Relaxed crystal structures

RbOsP (P4/nmm), relaxed in r2SCAN+rVV10:
{"group": "P4/nmm", "origin": 2, "cell": {"a": 4, "c": 11.22}, "sites": [["Rb", "2c", 0.25, 0.25, 0.2768], ["Os", "2a", 0.75, 0.25, 0], ["P", "2c", 0.25, 0.25, 0.892]]}

RbIr2P2 (I4/mmm), relaxed in r2SCAN+rVV10:
{"group": "I4/mmm", "cell": {"a": 3.925, "c": 13.504}, "sites": [["Rb", "2a", 0, 0, 0], ["Ir", "4d", 0, 0.5, 0.25], ["P", "4e", 0, 0, 0.3443]]}

RbCo2P2 (I4/mmm), relaxed in r2SCAN+rVV10:
{"group": "I4/mmm", "cell": {"a": 3.635, "c": 13.743}, "sites": [["Rb", "2a", 0, 0, 0], ["Co", "4d", 0, 0.5, 0.25], ["P", "4e", 0, 0, 0.3371]]}

RbCoP (P4/nmm), relaxed in r2SCAN+rVV10:
{"group": "P4/nmm", "origin": 2, "cell": {"a": 3.757, "c": 11.163}, "sites": [["Rb", "2c", 0.25, 0.25, 0.2835], ["Co", "2a", 0.75, 0.25, 0], ["P", "2c", 0.25, 0.25, 0.8995]]}

RbRhP (P4/nmm), relaxed in r2SCAN+rVV10:
{"group": "P4/nmm", "origin": 2, "cell": {"a": 3.925, "c": 11.112}, "sites": [["Rb", "2c", 0.25, 0.25, 0.2911], ["Rh", "2a", 0.75, 0.25, 0], ["P", "2c", 0.25, 0.25, 0.8863]]}

RbCu3P (P4/nmm), relaxed in r2SCAN+rVV10:
{"group": "P4/nmm", "origin": 2, "cell": {"a": 4.096, "c": 13.413}, "sites": [["Rb", "2c", 0.25, 0.25, 0.3195], ["Cu", "4f", 0.75, 0.25, 0.1076], ["Cu", "2c", 0.25, 0.25, -0.0008], ["P", "2c", 0.25, 0.25, 0.8186]]}

NaCu3P (P4/nmm), no spin, relaxed in r2SCAN+rVV10:
{"group": "P4/nmm", "origin": 2, "cell": {"a": 3.827, "c": 9.909}, "sites": [["Na", "2c", 0.25, 0.25, 0.4001], ["Cu", "4f", 0.75, 0.25, 0.1643], ["Cu", "2c", 0.25, 0.25, -0.0046], ["P", "2c", 0.25, 0.25, 0.7048]]}

RbOs2P2 (I4/mmm), relaxed in r2SCAN+rVV10:
{"group": "I4/mmm", "cell": {"a": 3.966, "c": 13.293}, "sites": [["Rb", "2a", 0, 0, 0], ["Os", "4d", 0, 0.5, 0.25], ["P", "4e", 0, 0, 0.3419]]}
